Relaxed structures: Hg0.0625Cd0.9375S0.25Se0.75/MgSe on ZnTe(001)

Each layer is strained to the substrate's lattice, and an alloy is one quasirandom cell.

A superlattice of the two layers (Cd22Hg2Mg24S7Se41), relaxed in r2SCAN:
96
Lattice="8.6083 0 0 0 8.6083 0 0 0 35.1005" pbc="T T T"
Cd 4.248 4.307 0.748
Cd 4.239 8.607 0.731
Cd 0.061 4.319 0.785
Hg 0.06 8.593 0.755
S 2.168 4.321 2.237
Se 6.445 4.323 2.243
S 2.178 8.593 2.238
Se 6.432 8.593 2.226
Cd 2.159 2.153 3.61
Cd 6.455 2.145 3.743
Cd 2.212 6.456 3.67
Cd 6.396 6.466 3.802
Se 0.042 2.134 5.209
Se 4.266 2.137 5.221
Se 0.037 6.472 5.203
S 4.265 6.472 5.215
Cd 0.006 4.306 6.719
Cd 4.294 4.364 6.664
Cd 4.241 8.549 6.722
Cd 0.063 8.603 6.777
Se 2.166 4.311 8.237
Se 6.44 4.31 8.231
S 2.167 8.6 8.228
Se 6.443 8.599 8.226
Cd 2.16 2.089 9.692
Cd 2.156 6.517 9.705
Cd 6.448 2.147 9.778
Cd 6.454 6.458 9.792
Se 4.272 2.142 11.29
Se 0.032 2.159 11.282
Se 0.033 6.45 11.282
Se 4.273 6.467 11.292
Cd 4.24 0.001 12.842
Cd 0.077 4.311 12.847
Cd 4.231 4.303 12.82
Hg 0.058 8.603 12.86
S 2.165 4.319 14.325
Se 6.448 4.321 14.287
S 2.177 8.595 14.346
Se 6.432 8.593 14.331
Cd 2.158 2.158 15.711
Cd 6.453 2.167 15.821
Cd 2.213 6.452 15.768
Cd 6.395 6.442 15.879
Se 0.033 2.156 17.307
Se 4.273 2.157 17.319
Se 0.03 6.452 17.296
S 4.274 6.451 17.313
Mg 4.288 4.372 18.647
Mg 4.29 8.539 18.637
Mg 0.014 4.31 18.703
Mg 0.012 8.603 18.695
Se 2.167 4.317 20.11
Se 6.44 4.317 20.075
Se 2.167 8.595 20.103
Se 6.44 8.595 20.071
Mg 2.165 2.15 21.508
Mg 6.442 2.151 21.488
Mg 2.153 6.458 21.536
Mg 6.453 6.458 21.515
Se 4.309 2.152 22.937
Se 8.602 2.152 22.911
Se 4.309 6.457 22.948
Se 8.602 6.457 22.941
Mg 4.305 0.003 24.362
Mg 8.606 0.007 24.351
Mg 4.305 4.302 24.361
Mg 8.606 4.297 24.351
Se 2.149 0.002 25.778
Se 6.458 0.002 25.779
Se 2.149 4.302 25.778
Se 6.458 4.302 25.779
Mg 2.151 2.152 27.205
Mg 6.457 2.152 27.2
Mg 2.15 6.457 27.202
Mg 6.457 6.457 27.197
Se 4.307 2.151 28.623
Se 8.605 2.152 28.624
Se 4.307 6.458 28.623
Se 8.605 6.457 28.624
Mg 4.311 0.002 30.048
Mg 8.601 0.001 30.047
Mg 4.311 4.303 30.044
Mg 8.601 4.304 30.045
Se 2.15 0.004 31.456
Se 6.457 0.003 31.486
Se 2.151 4.301 31.45
Se 6.456 4.301 31.482
Mg 2.149 2.154 32.876
Mg 6.458 2.153 32.918
Mg 2.155 6.455 32.864
Mg 6.453 6.456 32.906
Se 0.019 2.177 34.313
Se 4.284 2.157 34.297
Se 0.02 6.43 34.284
Se 4.284 6.452 34.29
